Relaxed point defects in InAsS4 (I-4)

Each is one defect in a periodic cell, named by the atoms that it adds and removes. Nearby atoms may have rearranged, and its site needn't be the most stable one. Unless it was free, the lattice is the bulk crystal's, which may come from another functional.

Mn in place of one In atom (As8In7MnS32, charge +4, atomic moments summing to 1.8 μB), loosely relaxed in r2SCAN+rVV10:
48
Lattice="-11.4067 0 0 0 -11.4067 0 -5.7033 -5.7033 9.3296" pbc="T T T"
In -5.707 -11.405 0.02
S -1.457 -3.941 1.036
S -1.189 -10.13 1.122
S -7.154 -9.715 1.117
S -9.948 -7.487 1.064
S -7.076 -3.95 1.125
S -10.21 -1.305 1.071
S -4.317 -7.38 1.204
S -4.227 -1.61 1.192
As -11.283 -8.568 2.347
As -5.759 -8.564 2.338
As -11.515 -2.888 2.33
As -5.647 -2.828 2.322
S -12.767 -7.223 3.128
S -10.06 -4.221 3.167
S -6.821 -12.788 3.458
S -4.596 -10.031 3.473
S -6.908 -7.126 3.501
S -4.508 -4.284 3.487
S -12.511 -12.896 3.63
S -10.277 -9.947 3.659
In -8.552 -14.179 4.582
In -2.854 -8.644 4.583
In -2.924 -14.247 4.722
In -8.482 -8.569 4.751
S -4.221 -6.827 5.672
S -7.181 -4.557 5.69
S -9.978 -12.568 5.807
S -4.289 -12.485 5.825
S -7.072 -10.27 5.882
S -12.821 -10.181 5.872
S -9.915 -7.044 6.161
S -12.92 -4.374 6.151
As -8.524 -11.456 7.003
As -14.263 -11.351 7.013
As -14.25 -5.827 6.988
As -8.568 -5.58 6.986
S -15.851 -15.927 8.209
S -7.358 -12.891 8.157
S -13.112 -12.804 8.16
S -15.469 -9.953 8.186
S -9.665 -10.027 8.191
S -7.025 -6.912 8.208
S -9.643 -15.647 8.27
S -13.195 -7.167 8.293
In -11.411 -11.402 9.321
In -5.711 -11.434 9.299
Mn -5.722 -5.722 9.318

Mn in place of one In atom (As8In7MnS32, charge +2, atomic moments summing to 1.9 μB), loosely relaxed in r2SCAN+rVV10:
48
Lattice="-11.4067 0 0 0 -11.4067 0 -5.7033 -5.7033 9.3296" pbc="T T T"
In -11.403 -5.721 0.005
S -10.221 -1.395 1.046
S -1.189 -10.011 1.084
S -7.159 -9.75 1.127
S -9.93 -7.443 1.122
S -7.074 -3.966 1.125
S -1.465 -3.976 1.095
S -4.33 -7.4 1.179
S -4.24 -1.619 1.153
As -5.749 -8.58 2.314
As -11.518 -2.85 2.328
As -5.652 -2.82 2.299
As -11.271 -8.585 2.352
S -12.715 -7.229 3.206
S -10.091 -4.196 3.213
S -6.831 -12.785 3.434
S -4.585 -10.036 3.446
S -6.91 -7.144 3.48
S -4.502 -4.26 3.467
S -12.542 -12.874 3.63
S -10.233 -9.967 3.642
In -8.53 -14.175 4.578
In -2.871 -8.649 4.569
In -2.933 -14.233 4.724
In -8.472 -8.575 4.756
S -4.241 -6.863 5.679
S -7.169 -4.536 5.704
S -9.938 -12.57 5.821
S -4.302 -12.498 5.846
S -12.852 -10.186 5.875
S -7.067 -10.237 5.933
S -9.906 -7.009 6.095
S -12.942 -4.411 6.093
As -14.276 -11.364 7.035
As -8.511 -11.445 7.035
As -14.279 -5.838 6.987
As -8.555 -5.58 6.989
S -15.747 -15.933 8.247
S -9.692 -15.632 8.207
S -7.333 -12.881 8.175
S -13.111 -12.808 8.16
S -15.459 -9.955 8.208
S -9.684 -10.027 8.186
S -13.151 -7.182 8.228
S -7.138 -6.907 8.252
In -11.41 -11.412 9.32
In -11.412 -5.702 9.32
Mn -5.731 -5.712 9.32

Mn in place of one In atom (As8In7MnS32, atomic moments summing to 3.7 μB), loosely relaxed in r2SCAN+rVV10:
48
Lattice="-11.4067 0 0 0 -11.4067 0 -5.7033 -5.7033 9.3296" pbc="T T T"
In -5.71 -11.414 0.027
Mn -0.014 -11.398 0.015
S -1.287 -9.698 0.941
S -10.108 -1.648 0.975
S -1.435 -4.063 1.149
S -7.119 -9.715 1.173
S -4.292 -7.356 1.192
S -9.957 -7.307 1.186
S -7.107 -4.028 1.153
S -4.287 -1.67 1.209
As -11.365 -8.555 2.263
As -5.694 -8.555 2.342
As -5.709 -2.86 2.343
As -11.429 -2.838 2.254
S -12.598 -7.16 3.407
S -10.209 -4.247 3.387
S -12.574 -12.852 3.478
S -6.903 -12.847 3.481
S -10.228 -9.971 3.464
S -4.502 -9.978 3.478
S -6.868 -7.137 3.504
S -4.54 -4.285 3.501
In -14.25 -8.545 4.654
In -8.566 -8.542 4.66
In -8.57 -2.869 4.652
In -2.846 -2.874 4.65
S -9.952 -12.555 5.795
S -4.254 -12.591 5.814
S -12.849 -10.229 5.829
S -7.142 -10.187 5.863
S -9.938 -6.905 5.925
S -4.271 -6.882 5.851
S -12.897 -4.53 5.925
S -7.165 -4.53 5.865
As -14.252 -11.419 6.99
As -8.548 -11.398 6.995
As -14.281 -5.755 7.083
As -8.553 -5.681 7.087
S -13.068 -12.845 8.129
S -7.377 -12.842 8.125
S -15.422 -9.986 8.135
S -9.738 -9.989 8.146
S -9.787 -15.661 8.16
S -13.037 -7.169 8.16
S -15.435 -15.827 8.388
S -7.373 -7.004 8.373
In -11.408 -11.417 9.308
In -5.703 -11.41 9.279

Mn in place of one In atom (As8In7MnS32, charge -2, atomic moments summing to 1.8 μB), loosely relaxed in r2SCAN+rVV10:
48
Lattice="-11.4067 0 0 0 -11.4067 0 -5.7033 -5.7033 9.3296" pbc="T T T"
Mn -0.28 -10.876 0.026
S -9.993 -11.675 0.768
S -7.071 -4.047 1.097
S -6.989 -9.804 1.234
S -4.227 -7.351 1.25
S -1.478 -4.464 1.214
S -4.206 -1.684 1.195
S -10.001 -7.539 1.3
S -1.492 -9.788 1.489
As -11.241 -3.061 1.871
As -5.673 -2.865 2.291
As -5.6 -8.594 2.402
As -11.402 -8.598 2.574
S -12.463 -13.028 3.108
S -6.973 -12.866 3.34
S -10.254 -4.404 3.398
S -6.834 -7.149 3.472
S -4.564 -4.242 3.537
S -4.412 -9.922 3.629
S -12.493 -7.121 3.74
S -10.21 -9.977 3.773
In -8.674 -2.912 4.449
In -13.973 -2.954 4.472
In -8.446 -8.54 4.739
In -14.248 -8.415 4.964
S -7.245 -4.633 5.563
S -4.089 -12.735 5.726
S -9.959 -12.588 5.705
S -12.771 -4.661 5.708
S -12.854 -10.281 5.921
S -7.078 -10.238 5.909
S -9.868 -7.038 6.101
S -4.235 -6.778 6.08
As -14.239 -11.54 7.007
As -8.539 -11.494 6.951
As -8.524 -5.613 7.022
As -14.24 -5.441 7.262
S -7.291 -13.054 7.874
S -5.459 -15.242 7.95
S -12.913 -7.112 8.012
S -9.763 -15.605 8.105
S -9.755 -10.103 8.111
S -13.056 -12.966 8.177
S -15.489 -10.215 8.207
S -7.251 -6.727 8.455
In -5.766 -11.715 9.316
In -11.404 -11.5 9.323
In -11.336 -5.771 9.271

Mn in place of one In atom (As8In7MnS32, charge -4, atomic moments summing to 3.7 μB), loosely relaxed in r2SCAN+rVV10:
48
Lattice="-11.4067 0 0 0 -11.4067 0 -5.7033 -5.7033 9.3296" pbc="T T T"
S -1.011 -10.316 0.274
S -8.567 -9.865 0.389
S -1.385 -3.819 0.975
S -4.366 -1.77 1.042
Mn -10.479 -11.068 1.237
S -4.069 -7.111 1.187
S -7.076 -4.064 1.191
S -10.267 -7.054 1.313
As -5.549 -8.767 1.728
S -7.514 -11.018 1.752
S -9.567 -1.707 1.889
As -11.998 -8.229 2.125
As -5.594 -2.974 2.36
As -11.39 -2.871 2.397
S -6.863 -7.37 2.978
S -4.218 -9.954 3.09
S -10.672 -9.782 3.264
S -12.71 -12.826 3.387
S -4.355 -4.366 3.436
S -12.708 -6.891 3.721
S -10.553 -4.385 3.726
S -6.591 -13.09 3.8
In -8.664 -8.515 4.152
In -3.07 -8.371 4.587
In -8.689 -2.948 4.566
In -14.236 -14.255 4.717
S -10.007 -6.934 5.52
S -7.233 -10.061 5.596
S -10.003 -12.475 5.654
S -12.919 -10.102 5.732
S -4.633 -6.946 5.71
S -4.244 -12.524 5.872
S -13.143 -4.561 5.98
S -7.416 -4.53 5.959
As -8.571 -11.294 6.775
As -14.219 -11.291 6.956
As -8.658 -6.035 7.081
As -14.867 -5.571 7.155
S -13.491 -7.225 7.844
S -7.336 -12.728 7.858
S -10.158 -15.985 8.031
S -9.692 -9.883 8.011
S -13.019 -12.688 8.123
S -15.468 -9.906 8.092
S -5.936 -6.385 8.91
In -11.787 -6.059 9.14
In -5.793 -11.294 9.172
In -11.27 -11.356 9.305

Mn in place of one In atom (As8In7MnS32, charge -3, atomic moments summing to 2.9 μB), relaxed in r2SCAN+rVV10:
48
Lattice="-11.4067 0 0 0 -11.4067 0 -5.7033 -5.7033 9.3296" pbc="T T T"
Mn -0.135 -10.908 0.043
In -11.408 -6.168 0.036
S -9.701 -11.573 0.722
S -1.48 -4.575 1.149
S -7.093 -9.77 1.223
S -4.285 -7.273 1.244
S -7.194 -4.019 1.173
S -4.305 -1.647 1.191
S -1.411 -9.785 1.521
S -9.884 -7.456 1.549
As -11.274 -3.083 1.726
As -5.755 -2.829 2.308
As -5.655 -8.569 2.358
As -11.341 -8.627 2.634
S -12.519 -13.036 2.913
S -10.254 -4.33 3.304
S -7.001 -12.838 3.413
S -4.464 -9.95 3.531
S -4.593 -4.211 3.509
S -6.853 -7.198 3.55
S -12.524 -7.191 3.757
S -10.211 -10.035 3.855
In -13.977 -2.928 4.371
In -8.767 -2.841 4.525
In -8.429 -8.632 4.886
In -14.315 -8.493 4.882
S -4.062 -12.674 5.594
S -12.746 -4.6 5.635
S -7.299 -4.575 5.606
S -9.998 -12.565 5.792
S -12.872 -10.252 5.925
S -4.26 -6.771 5.94
S -9.92 -6.989 6.03
S -7.133 -10.298 6.1
As -14.252 -11.543 6.974
As -8.582 -5.599 7.02
As -14.255 -5.445 7.109
As -8.58 -11.58 7.257
S -6.595 -13.654 7.909
S -12.944 -7.073 7.939
S -5.039 -14.989 8.048
S -9.993 -10.018 7.996
S -9.831 -15.584 8.106
S -13.098 -12.942 8.191
S -15.516 -10.278 8.215
S -7.321 -6.698 8.401
In -11.485 -11.404 9.328
In -11.42 -5.722 9.275

Mn in place of one In atom (As8In7MnS32, charge -1, atomic moments summing to 4.5 μB), loosely relaxed in r2SCAN+rVV10:
48
Lattice="-11.4067 0 0 0 -11.4067 0 -5.7033 -5.7033 9.3296" pbc="T T T"
In -11.413 -5.703 0.049
S -7.114 -9.719 1.129
S -1.333 -9.74 1.09
S -10.081 -1.621 1.11
S -4.28 -7.36 1.194
S -9.968 -7.332 1.231
S -7.119 -4.022 1.154
S -1.443 -4.043 1.195
S -4.286 -1.658 1.171
As -11.396 -8.591 2.301
As -5.695 -8.574 2.317
As -11.413 -2.81 2.293
As -5.706 -2.839 2.316
S -12.609 -12.844 3.501
S -6.914 -12.845 3.46
S -10.196 -9.981 3.484
S -4.498 -9.988 3.456
S -12.547 -7.171 3.506
S -6.866 -7.174 3.498
S -10.266 -4.246 3.479
S -4.539 -4.249 3.49
In -2.847 -8.548 4.645
In -8.57 -2.877 4.643
In -8.572 -8.551 4.687
In -14.246 -2.868 4.684
S -9.945 -12.559 5.812
S -4.28 -12.603 5.847
S -12.864 -10.235 5.847
S -4.272 -6.894 5.816
S -9.948 -6.832 5.812
S -12.859 -4.553 5.846
S -7.129 -4.487 5.849
S -7.124 -10.192 5.883
As -14.272 -11.419 7.002
As -8.534 -11.406 7.002
As -14.289 -5.715 7.024
As -8.514 -5.703 7.021
S -9.76 -15.686 8.118
S -13.075 -12.836 8.145
S -9.745 -10.002 8.144
S -13.046 -7.15 8.107
S -15.457 -15.792 8.232
S -7.376 -12.823 8.177
S -15.434 -10.007 8.179
S -7.345 -7.044 8.213
Mn -5.72 -17.104 9.322
In -11.411 -11.416 9.327
In -11.41 -5.71 9.284

Mn in place of one In atom (As8In7MnS32, charge +1, atomic moments summing to 2.9 μB), loosely relaxed in r2SCAN+rVV10:
48
Lattice="-11.4067 0 0 0 -11.4067 0 -5.7033 -5.7033 9.3296" pbc="T T T"
In -5.708 -0.004 0
Mn -11.417 -11.416 0.203
S -1.262 -9.714 0.959
S -10.12 -1.663 0.99
S -7.139 -9.737 1.146
S -7.097 -4.011 1.131
S -1.445 -4.041 1.115
S -4.314 -7.373 1.175
S -9.944 -7.341 1.154
S -4.264 -1.645 1.172
As -5.726 -8.557 2.318
As -11.341 -8.522 2.301
As -11.449 -2.891 2.293
As -5.681 -2.853 2.303
S -6.87 -12.837 3.447
S -12.636 -7.141 3.368
S -10.183 -4.274 3.382
S -12.552 -12.885 3.52
S -4.55 -9.998 3.452
S -10.245 -9.942 3.524
S -6.897 -7.129 3.478
S -4.515 -4.281 3.468
In -2.848 -8.593 4.597
In -8.562 -2.829 4.613
In -2.891 -14.259 4.676
In -8.522 -8.551 4.695
S -9.957 -12.556 5.787
S -4.285 -12.548 5.808
S -12.839 -10.22 5.818
S -4.27 -6.892 5.764
S -7.137 -4.509 5.791
S -7.114 -10.221 5.866
S -9.873 -6.981 6.1
S -12.971 -4.44 6.095
As -14.258 -11.398 6.977
As -8.539 -11.419 6.993
As -14.328 -5.82 7.067
As -8.502 -5.6 7.065
S -7.361 -12.857 8.124
S -13.087 -12.824 8.125
S -15.428 -9.98 8.141
S -9.711 -9.999 8.147
S -9.726 -15.637 8.197
S -13.1 -7.182 8.205
S -15.725 -15.936 8.319
S -7.124 -6.89 8.326
In -11.407 -11.412 9.294
In -5.701 -11.415 9.271

Mn in place of one In atom (As8In7MnS32, charge +3, atomic moments summing to 1.1 μB), loosely relaxed in r2SCAN+rVV10:
48
Lattice="-11.4067 0 0 0 -11.4067 0 -5.7033 -5.7033 9.3296" pbc="T T T"
In -5.706 -11.396 0.023
S -1.451 -3.939 1.039
S -1.19 -10.123 1.124
S -7.17 -9.752 1.139
S -9.947 -7.492 1.069
S -7.066 -3.948 1.123
S -10.203 -1.312 1.063
S -4.343 -7.412 1.175
S -4.223 -1.597 1.174
As -5.769 -8.566 2.324
As -11.513 -2.886 2.332
As -5.632 -2.829 2.303
As -11.28 -8.565 2.358
S -12.759 -7.228 3.154
S -10.057 -4.213 3.178
S -6.801 -12.793 3.454
S -4.62 -10.024 3.476
S -6.933 -7.123 3.478
S -4.471 -4.271 3.46
S -12.507 -12.89 3.628
S -10.272 -9.948 3.661
In -8.526 -14.168 4.575
In -2.88 -8.657 4.574
In -2.934 -14.224 4.725
In -8.462 -8.58 4.755
S -4.226 -6.823 5.671
S -7.182 -4.568 5.687
S -9.958 -12.594 5.823
S -4.285 -12.465 5.826
S -7.082 -10.27 5.913
S -12.835 -10.157 5.887
S -9.911 -7.047 6.144
S -12.925 -4.374 6.131
As -8.529 -11.465 7.032
As -14.264 -11.343 7.034
As -14.25 -5.825 6.978
As -8.575 -5.582 6.979
S -15.846 -15.924 8.21
S -7.337 -12.903 8.159
S -13.129 -12.795 8.174
S -9.674 -10.039 8.198
S -15.478 -9.939 8.192
S -7.041 -6.914 8.219
S -9.639 -15.639 8.26
S -13.191 -7.164 8.276
In -11.414 -11.411 9.325
In -5.707 -11.434 9.289
Mn -5.723 -5.72 9.319

Ge in place of one As atom (As7GeIn8S32, charge +1), loosely relaxed in r2SCAN+rVV10:
48
Lattice="-11.4067 0 0 0 -11.4067 0 -5.7033 -5.7033 9.3296" pbc="T T T"
In -5.638 -5.799 0.255
S -1.397 -9.763 0.908
S -9.961 -1.652 1.042
S -1.466 -3.872 1.051
S -7.046 -9.665 1.175
S -7.146 -4.069 1.225
S -4.33 -1.655 1.164
S -4.154 -7.44 1.394
S -10.283 -6.894 1.642
Ge -11.349 -8.939 2.246
As -11.412 -2.738 2.226
As -5.747 -2.817 2.331
As -5.626 -8.625 2.469
S -11.905 -6.948 3.026
S -12.626 -12.73 3.347
S -9.979 -10.176 3.344
S -4.522 -4.233 3.443
S -6.895 -12.809 3.515
S -10.316 -4.141 3.474
S -6.807 -7.22 3.624
S -4.576 -10.127 3.66
In -2.774 -2.849 4.522
In -8.589 -14.212 4.666
In -8.603 -8.609 4.662
In -3.575 -8.966 5.597
S -10.007 -6.841 5.688
S -4.243 -6.642 5.67
S -12.76 -4.474 5.765
S -7.166 -4.503 5.79
S -10.086 -12.656 5.905
S -4.142 -12.671 5.888
S -7.235 -10.307 5.888
S -12.834 -10.216 5.909
As -8.582 -5.725 6.9
As -8.671 -11.469 7.036
As -14.189 -5.591 6.951
As -14.079 -11.589 7.063
S -15.383 -10.051 8.039
S -7.416 -7.189 8.013
S -9.748 -15.726 8.079
S -15.426 -15.642 8.111
S -13.091 -7.068 8.096
S -7.432 -12.881 8.165
S -9.802 -10.071 8.252
S -13.105 -12.924 8.451
In -5.708 -5.772 9.112
In -5.867 -11.3 9.184
In -11.405 -17.089 9.308

Ge in place of one As atom (As7GeIn8S32, charge +3), loosely relaxed in r2SCAN+rVV10:
48
Lattice="-11.4067 0 0 0 -11.4067 0 -5.7033 -5.7033 9.3296" pbc="T T T"
In -5.656 -0.025 0.009
In -5.515 -5.657 0.115
S -1.218 -3.903 0.857
S -1.707 -10.168 1.076
S -7.051 -4.037 1.119
S -4.198 -1.663 1.133
S -9.829 -1.574 1.066
S -7.046 -9.681 1.232
S -4.053 -7.68 1.339
S -10.43 -7.499 1.577
As -11.254 -2.805 2.148
Ge -12.256 -8.54 2.197
As -5.635 -2.835 2.274
As -5.69 -8.801 2.641
S -2.649 -7.096 2.726
S -10.136 -4.268 3.3
S -12.49 -12.882 3.36
S -6.783 -12.816 3.426
S -4.479 -4.323 3.365
S -6.613 -7.185 3.728
S -4.509 -10.244 3.753
S -11.36 -9.329 4.255
In -14.041 -3.051 4.422
In -8.568 -2.773 4.493
In -3.46 -8.598 5.227
In -7.841 -8.232 5.695
S -9.876 -6.859 5.719
S -12.726 -4.725 5.687
S -3.941 -12.768 5.763
S -9.949 -12.545 5.776
S -6.984 -10.481 5.834
S -12.594 -9.545 5.819
S -7.192 -4.364 5.823
S -4.431 -6.558 6.043
As -13.898 -11.64 6.873
As -8.688 -5.461 6.929
As -8.467 -11.579 7.024
As -14.164 -5.565 7.071
S -9.983 -15.541 8.013
S -15.124 -10.173 7.954
S -7.448 -6.964 8.028
S -7.241 -12.983 8.147
S -12.706 -12.933 8.155
S -9.497 -10.084 8.24
S -13.1 -7.083 8.208
S -15.236 -15.488 8.268
In -16.966 -17.012 9.248
In -16.973 -11.491 9.268

Ge in place of one As atom (As7GeIn8S32, charge +2, atomic moments summing to 0.7 μB), relaxed in r2SCAN+rVV10:
48
Lattice="-11.4067 0 0 0 -11.4067 0 -5.7033 -5.7033 9.3296" pbc="T T T"
In -5.733 -11.389 0.012
In -5.661 -5.795 0.252
S -1.377 -9.729 1.043
S -10.014 -1.633 0.972
S -1.499 -3.883 1.054
S -7.088 -9.669 1.18
S -7.147 -4.045 1.208
S -4.318 -1.651 1.151
S -4.192 -7.45 1.4
S -10.209 -6.948 1.53
As -11.435 -2.724 2.192
Ge -11.206 -9.011 2.295
As -5.737 -2.812 2.317
As -5.678 -8.618 2.472
S -11.609 -6.909 3.051
S -10.243 -4.127 3.348
S -12.595 -12.743 3.391
S -9.891 -10.237 3.437
S -6.879 -12.79 3.493
S -4.539 -4.231 3.451
S -6.884 -7.191 3.599
S -4.653 -10.117 3.688
In -2.792 -2.852 4.531
In -8.59 -14.175 4.611
In -8.511 -8.658 4.77
In -3.549 -8.948 5.568
S -4.267 -6.641 5.68
S -7.259 -4.571 5.694
S -10.095 -7.032 5.814
S -12.776 -4.478 5.772
S -10.071 -12.66 5.908
S -4.153 -12.638 5.868
S -12.817 -10.208 5.878
S -7.168 -10.367 5.979
As -8.675 -5.694 6.885
As -14.061 -11.587 7.032
As -14.218 -5.58 6.954
As -8.656 -11.516 7.082
S -7.502 -7.13 8.023
S -9.816 -15.697 8.064
S -15.484 -15.602 8.061
S -15.304 -10.021 8.051
S -13.137 -7.052 8.121
S -7.405 -12.905 8.235
S -9.79 -10.096 8.264
S -13.087 -12.932 8.406
In -5.872 -11.18 9.068
In -5.756 -5.72 9.086
